Relaxed structures from a DFT study of these cases:
- a Ga vacancy with added 3 H near the interface of amorphous HfO2 on amorphous InGa3Zn2O8
- a Ga vacancy near the interface of amorphous HfO2 on amorphous InGa3Zn2O8

They can include metastable forms and reference structures, such as a clean host or a free molecule. Learned potentials proposed many of the starting structures, and made any amorphous part.

A periodic cell (Ga29H3Hf40In10O160Zn20, charge +4, net moment 2 μB), relaxed in HSE06:
262
Lattice="11 0 0 0 11 0 0 0 25.96" pbc="T T T"
O 8.296 1.426 0.019
O 6.364 8.387 0.007
Ga 0.904 4.921 0.154
O 0.773 1.44 0.473
Ga 1.935 9.422 0.627
O 4.617 5.739 0.714
O 4.533 10.969 0.694
Zn 5.015 1.876 0.873
O 10.396 5.925 0.943
O 3.523 8.455 0.894
O 0.437 8.322 0.976
In 9.88 2.489 1.111
O 7.959 9.886 1.258
O 1.941 5.758 1.52
Zn 7.591 0.749 1.736
O 7.334 5.882 1.702
Zn 7.225 7.981 1.76
In 9.98 9.774 1.949
O 3.393 2.111 2.041
Zn 2.819 3.988 2.007
Zn 5.834 4.656 2.035
O 1.336 10.479 2.056
Ga 1.651 1.402 2.159
Ga 4.776 9.936 2.219
Ga 0.657 6.922 2.299
O 6.19 2.749 2.412
O 0.94 3.239 2.437
O 9.137 7.769 2.45
O 9.574 0.87 2.457
In 3.634 6.887 2.454
O 9.053 3.771 2.558
Ga 9.058 5.672 2.567
O 5.433 8.187 2.856
O 6.132 0.175 2.973
O 4.195 4.891 3.169
O 1.926 7.969 3.209
Zn 4.752 1.696 3.5
O 10.798 5.871 3.553
O 3.711 10.398 3.617
Zn 7.73 3.01 3.732
Ga 1.952 9.845 3.748
Ga 0.432 4.2 3.941
O 1.384 0.964 4.068
O 10.291 9.744 4.117
O 8.345 6.053 4.35
In 10.27 0.894 4.498
In 9.069 8.022 4.55
Ga 6.944 10.822 4.58
O 3.867 6.843 4.745
Ga 5.642 7.924 4.732
O 7.208 9.049 4.809
O 8.194 1.198 4.908
O 4.084 2.726 4.998
O 10.471 3.057 5.041
Ga 3.727 4.862 4.972
O 1.923 4.435 5.104
O 7.071 3.628 5.478
In 2.253 1.973 5.641
O 1.833 9.392 5.554
Ga 7.547 5.372 5.812
Ga 2.934 7.993 5.837
O 5.941 0.649 5.903
O 6.233 6.636 5.92
O 4.684 8.851 6.21
Zn 0.058 9.468 6.341
Zn 5.375 3.134 6.388
O 9.915 7.927 6.421
O 10.865 0.461 6.521
Ga 7.644 1.587 6.702
Ga 10.585 3.43 6.832
Ga 4.721 10.609 6.805
O 4.147 4.638 6.877
O 3.116 0.511 6.964
Zn 1.9 5.133 7.144
O 2.217 7.108 7.237
O 1.314 2.833 7.268
O 10.966 5.125 7.374
O 8.335 5.493 7.519
Zn 5.838 7.606 7.499
O 8.274 0.003 7.599
Ga 9.905 6.584 7.621
O 9.179 2.546 7.653
O 6.542 2.525 7.909
Ga 9.947 0.696 8.088
Ga 2.119 10.62 8.246
O 0.485 9.797 8.409
O 5.508 10.715 8.481
O 7.183 8.24 8.743
Ga 4.424 4.808 8.801
O 3.286 9.285 8.821
Ga 7.233 10.056 8.816
Zn 2.173 2.522 8.894
In 7.786 3.982 8.931
O 4.707 6.849 8.904
Ga 2.95 7.356 8.916
Zn 5.324 1.566 9.097
O 2.587 5.322 9.171
O 4.04 2.982 9.303
O 10.239 7.34 9.309
O 6.084 4.885 9.605
H 8.61 6.368 9.584
O 2.313 0.676 9.731
O 10.259 0.917 9.836
Ga 0.454 8.635 9.793
In 6.35 7.047 10.321
O 8.363 5.891 10.389
O 1.873 7.596 10.385
Ga 3.981 10.097 10.362
O 7.668 10.997 10.352
O 1.475 3.101 10.625
O 8.604 3.016 10.796
O 4.839 0.829 10.906
H 9.474 3.428 10.877
Ga 1.88 4.896 10.854
Zn 0.872 1.183 11.036
O 5.532 9.175 10.994
Ga 8.974 1.073 11.22
In 3.526 2.475 11.427
In 9.898 6.924 11.409
O 8.262 8.409 11.633
Ga 6.334 10.863 11.645
O 3.492 4.521 11.746
O 0.116 8.761 11.7
O 2.901 9.744 11.82
O 0.512 5.636 11.88
O 6.026 6.654 12.29
Ga 1.998 8.224 12.276
O 10.458 0.833 12.417
O 8.342 9.37 12.496
O 7.474 1.209 12.595
O 2.375 1.32 12.711
Zn 7.717 3.314 12.738
Ga 4.823 5.338 12.71
O 3.406 7.096 12.806
Zn 5.215 8.362 12.928
O 5.903 3.802 13.048
Zn 10.3 9.996 13.032
O 5.452 10.509 13.266
Zn 3.491 10.787 13.31
O 9.78 6.958 13.545
O 0.878 3.308 13.619
O 9.159 4.198 13.68
Hf 0.084 5.01 13.803
H 10.366 7.595 13.978
O 1.67 8.336 14.237
Hf 1.003 1.483 14.256
Hf 6.529 0.755 14.506
O 4.349 5.265 14.575
Hf 3.25 6.968 14.846
Zn 8.367 6.435 14.861
O 5.01 8.115 14.904
O 10.956 10.499 14.855
O 4.799 1.918 14.985
O 2.575 10.779 15.005
O 1.534 5.71 15.105
O 7.984 10.614 15.115
O 10.146 1.948 15.213
O 7.374 2.496 15.172
Hf 5.64 3.803 15.165
O 10.009 5.439 15.644
O 7.212 5.077 15.65
Hf 9.004 3.617 15.778
O 2.084 2.103 15.885
O 5.403 10.558 15.888
Hf 9.467 0.328 16.133
O 7.951 7.803 16.106
Hf 1.343 9.364 16.075
Hf 3.775 0.777 16.392
Hf 6.179 8.692 16.532
O 2.727 7.847 16.649
O 10.916 7.812 16.624
Hf 0.544 5.903 16.923
O 10.929 3.705 17.066
O 5.398 3.872 17.174
O 5.436 6.968 17.414
O 10.511 10.139 17.429
O 2.548 10.425 17.541
O 5.633 0.895 17.567
Hf 1.729 2.971 17.633
O 8.367 4.035 17.668
Hf 9.187 8.294 17.738
O 9.314 1.511 17.811
Hf 6.797 5.444 17.817
O 7.737 9.746 17.777
O 2.149 4.945 17.892
O 3.422 1.953 18.126
O 5.231 9.304 18.303
Hf 3.728 7.906 18.491
O 0.883 1.492 18.65
O 8.215 6.718 18.632
O 10.708 5.641 18.826
Hf 5.285 2.725 18.885
Hf 9.913 3.434 18.88
O 1.701 7.521 19.063
Hf 10.15 0.245 19.205
Hf 6.459 10.773 19.264
Hf 2.701 0.335 19.452
O 6.168 4.587 19.53
O 10.131 8.329 19.542
O 3.848 6.261 19.624
O 6.957 1.961 19.729
Hf 1.75 5.597 19.884
O 4.671 0.827 20.016
O 0.857 3.709 20.019
O 3.262 9.37 20.067
O 8.419 10.681 20.119
O 0.841 10.594 20.175
O 8.891 4.408 20.276
O 9.912 1.93 20.41
Hf 9.453 6.411 20.423
O 4.234 3.351 20.488
Hf 0.962 8.639 20.598
O 6.191 9.726 21.007
O 2.379 1.538 21.16
Hf 4.74 5.256 21.231
Hf 7.529 3.221 21.26
O 0.408 6.655 21.261
O 8.067 7.625 21.282
Hf 0.583 2.253 21.503
O 2.648 5.501 21.703
Hf 8.158 9.573 21.817
Hf 4.41 9.012 21.896
O 6.642 4.868 22.026
O 5.29 7.141 21.984
O 10.316 9.35 21.962
Hf 4.234 1.966 22.067
O 2.357 8.335 22.129
O 9.149 5.686 22.44
O 6.245 2.115 22.505
O 4.237 10.936 22.558
O 8.735 2.805 22.86
O 4.261 3.953 22.924
Hf 7.279 6.643 22.937
O 0.56 3.47 23.06
Hf 1.717 6.684 23.093
O 0.489 0.938 23.259
O 8.725 10.761 23.449
O 7.223 8.672 23.466
Hf 10.729 10.122 23.719
Hf 9.731 4.356 23.801
O 0.536 8.218 24.035
O 4.337 8.914 24.019
O 3.275 1.728 24.079
Hf 7.242 2.187 24.38
O 3.201 6.319 24.385
O 0.355 5.787 24.466
O 5.878 5.965 24.473
Hf 4.043 10.848 24.602
O 6.213 0.317 24.688
Hf 1.364 2.173 24.688
O 8.579 6.658 24.701
Hf 4.256 4.491 24.799
O 8.122 3.972 24.97
Hf 7.589 9.88 25.105
O 2.059 10.39 25.052
O 5.588 3.035 25.397
Hf 10.285 7.39 25.386
Hf 4.707 7.467 25.375
O 9.661 9.384 25.355
O 10.766 3.517 25.497
O 2.43 3.842 25.587
Zn 7.357 5.527 25.789

A periodic cell (Ga30Hf40In10O160Zn20), relaxed in r2SCAN:
260
Lattice="11 0 0 0 11 0 0 0 25.96" pbc="T T T"
O 6.414 8.358 -0.002
Ga 0.946 4.896 0.183
O 0.708 1.452 0.43
Ga 1.929 9.38 0.561
O 4.49 10.971 0.658
O 4.642 5.75 0.759
O 0.597 8.129 0.835
Zn 4.957 1.874 0.94
O 3.566 8.475 0.905
In 9.749 2.473 1.012
O 10.39 5.869 0.955
O 7.801 9.966 1.324
O 1.969 5.652 1.605
O 7.325 5.879 1.716
Zn 7.408 0.852 1.764
Zn 7.226 7.985 1.782
In 9.9 9.838 1.822
O 1.162 10.429 1.914
Zn 5.845 4.594 2.042
Ga 1.535 1.384 2.126
O 3.322 2.031 2.065
Ga 4.676 9.822 2.118
O 6.332 2.66 2.169
Zn 2.835 3.915 2.266
Ga 0.626 6.855 2.27
O 9.173 7.808 2.348
O 9.469 0.902 2.44
In 3.619 6.857 2.446
O 0.957 3.231 2.514
O 9.015 3.729 2.518
Ga 9.045 5.61 2.553
O 5.438 8.16 2.832
O 5.923 0.12 3.033
O 1.84 7.919 3.183
O 4.259 4.846 3.291
O 3.48 10.262 3.456
O 10.745 5.851 3.56
Zn 4.229 1.129 3.654
Zn 7.666 2.956 3.656
Ga 1.627 9.758 3.682
O 1.278 0.84 4.005
Ga 0.495 4.224 4.025
O 10.422 9.7 3.976
O 8.319 6.077 4.305
In 10.185 0.866 4.475
In 9.197 7.987 4.505
Ga 6.865 10.751 4.556
O 3.847 7.002 4.699
Ga 5.681 7.937 4.71
O 7.28 8.995 4.721
O 8.12 1.119 4.92
O 10.456 3.044 5.005
O 3.794 2.237 5.117
O 1.92 4.778 5.138
Ga 3.74 5.11 5.074
O 6.794 3.67 5.183
O 1.791 9.448 5.529
Ga 7.447 5.288 5.696
O 6.155 6.575 5.832
In 2.049 1.396 5.884
Ga 2.993 8.153 5.869
O 5.942 0.427 6.012
Zn 5.202 2.969 6.199
O 4.751 8.846 6.283
O 10.932 0.333 6.488
O 9.89 7.904 6.465
Zn 0.183 9.308 6.612
Ga 7.539 1.367 6.758
Ga 10.518 3.457 6.799
O 4.24 4.627 6.794
Zn 1.795 5.325 7.122
Ga 4.82 10.502 7.132
O 1.202 2.755 7.207
O 3.125 0.223 7.265
O 10.874 5.171 7.28
O 2.269 7.29 7.288
O 8.212 5.353 7.401
O 9.13 2.433 7.483
Zn 5.914 7.443 7.491
O 6.421 2.508 7.68
Ga 9.656 6.524 7.651
O 8.294 10.894 7.697
Ga 9.952 0.722 8.011
O 7.314 8.05 8.617
O 0.62 9.546 8.573
Ga 2.214 10.47 8.694
Ga 4.445 4.722 8.765
O 5.697 10.687 8.757
Zn 1.952 2.603 8.896
In 7.823 3.745 8.912
O 4.758 6.763 8.882
O 2.589 5.332 9.016
Ga 3.034 7.372 8.993
Ga 7.401 9.826 9.022
O 3.948 2.907 9.155
O 3.503 9.256 9.192
Zn 5.52 1.675 9.259
O 10.101 7.11 9.392
O 6.14 4.78 9.603
O 10.329 1.016 9.712
O 2.115 0.807 9.892
Ga 0.281 8.394 9.98
O 7.48 2.046 10.199
O 9.362 4.244 10.222
In 6.459 6.869 10.358
O 1.832 7.389 10.447
O 8.366 10.245 10.543
O 1.287 3.335 10.557
Ga 4.555 10.075 10.574
Ga 1.867 5.178 10.779
Ga 9.539 5.971 10.848
O 6.069 9.06 10.931
O 4.794 0.941 11.031
Ga 8.876 0.993 10.96
Zn 0.711 0.411 11.209
In 3.169 2.329 11.275
O 3.411 4.409 11.524
O 0.217 5.561 11.631
O 8.116 6.726 11.559
O 0.483 9.349 11.621
Zn 6.435 2.262 11.82
In 10.552 3.363 11.831
O 5.162 6.728 12
O 3.476 9.332 12.008
Ga 7.273 9.961 12.108
O 10.268 1.323 12.227
Ga 1.982 8.251 12.329
O 7.541 0.838 12.605
Ga 4.682 5.107 12.597
O 2.196 1.081 12.667
O 5.778 3.632 12.88
O 2.285 6.533 12.997
Zn 5.175 8.375 12.99
O 5.622 10.316 13.231
O 8.37 9.123 13.271
Zn 10.285 9.386 13.33
Zn 3.567 10.711 13.401
O 1.063 3.528 13.476
O 9.577 4.431 13.455
O 10.487 7.43 13.603
Hf 0.347 5.632 13.806
Zn 8.641 7.448 14.271
O 2.071 8.623 14.295
Hf 1.164 1.758 14.352
O 4.366 5.203 14.449
Hf 6.552 0.664 14.515
Hf 3.272 6.929 14.861
O 5.059 7.928 14.871
O 0.032 10.626 14.852
O 4.904 1.885 14.958
O 7.479 2.525 14.971
Hf 5.775 3.802 15.039
O 2.64 0.037 15.059
O 10.281 2.194 15.155
Hf 8.996 3.945 15.362
O 7.248 5.138 15.441
O 1.716 5.698 15.377
O 7.963 10.735 15.497
O 10.156 5.65 15.595
O 5.316 10.472 15.77
O 2.26 2.366 15.918
Hf 1.468 9.491 16.043
Hf 9.578 0.57 16.085
O 7.972 7.83 16.052
Hf 3.973 0.832 16.454
Hf 6.182 8.789 16.504
O 2.794 7.893 16.658
O 0.017 7.989 16.669
O 5.465 3.914 17.04
Hf 0.578 6.045 16.992
O 0.071 3.856 17.107
O 5.46 7.08 17.438
O 8.453 4.157 17.454
O 10.38 10.283 17.463
Hf 6.869 5.542 17.631
O 2.562 10.497 17.564
O 5.778 1.109 17.695
Hf 1.828 3.116 17.701
Hf 9.187 8.385 17.689
O 9.347 1.63 17.84
O 7.615 9.636 17.936
O 2.257 5.064 18.007
O 3.482 2 18.191
O 5.136 9.477 18.271
Hf 3.741 8.011 18.479
O 8.277 6.762 18.576
O 0.909 1.606 18.688
Hf 9.871 3.511 18.715
Hf 5.379 2.829 18.812
O 10.76 5.723 18.874
O 1.7 7.61 19.072
Hf 10.144 0.34 19.222
Hf 6.444 10.876 19.236
O 6.123 4.786 19.361
Hf 2.718 0.416 19.469
O 10.134 8.396 19.538
O 3.88 6.439 19.712
O 7.005 2.083 19.794
Hf 1.783 5.69 19.926
O 4.679 0.882 20.12
O 0.914 3.812 20.071
O 8.838 4.484 20.143
O 3.248 9.444 20.11
O 8.42 10.779 20.149
O 0.839 10.675 20.181
O 9.858 2.068 20.44
Hf 9.463 6.449 20.364
O 4.281 3.417 20.454
Hf 0.957 8.715 20.6
O 6.197 9.747 21.032
Hf 4.814 5.289 21.149
O 2.382 1.612 21.185
Hf 7.709 3.215 21.287
O 0.412 6.729 21.293
O 8.085 7.657 21.28
Hf 0.583 2.374 21.459
O 2.691 5.545 21.74
Hf 8.155 9.605 21.81
Hf 4.42 9.028 21.88
Hf 4.284 1.985 21.994
O 6.7 4.867 21.954
O 5.353 7.159 22.039
O 10.314 9.438 21.959
O 2.354 8.382 22.169
O 9.169 5.634 22.378
O 6.298 2.126 22.502
O 4.22 10.944 22.545
O 4.312 3.971 22.9
Hf 7.306 6.643 22.903
O 8.775 2.813 22.972
O 0.541 3.528 23.076
Hf 1.717 6.714 23.087
O 0.472 0.965 23.237
O 7.337 8.651 23.525
O 8.726 10.775 23.487
Hf 10.711 10.172 23.735
Hf 9.702 4.428 23.881
O 0.425 8.223 23.984
O 4.37 8.924 24.028
O 3.253 1.744 24.064
Hf 7.204 2.176 24.381
O 3.206 6.345 24.411
O 0.392 5.808 24.509
O 5.9 5.934 24.476
O 6.159 0.306 24.64
Hf 1.341 2.204 24.643
Hf 4.009 10.874 24.569
O 8.633 6.463 24.67
Hf 4.242 4.47 24.765
O 2.016 10.352 24.986
O 8.139 3.884 25.126
Hf 7.573 9.955 25.151
Hf 4.749 7.452 25.349
O 5.54 3.008 25.384
Hf 10.276 7.382 25.393
O 10.768 3.535 25.507
O 2.423 3.843 25.528
O 9.67 9.42 25.495
Zn 7.318 5.479 25.814
O 8.275 1.248 25.89
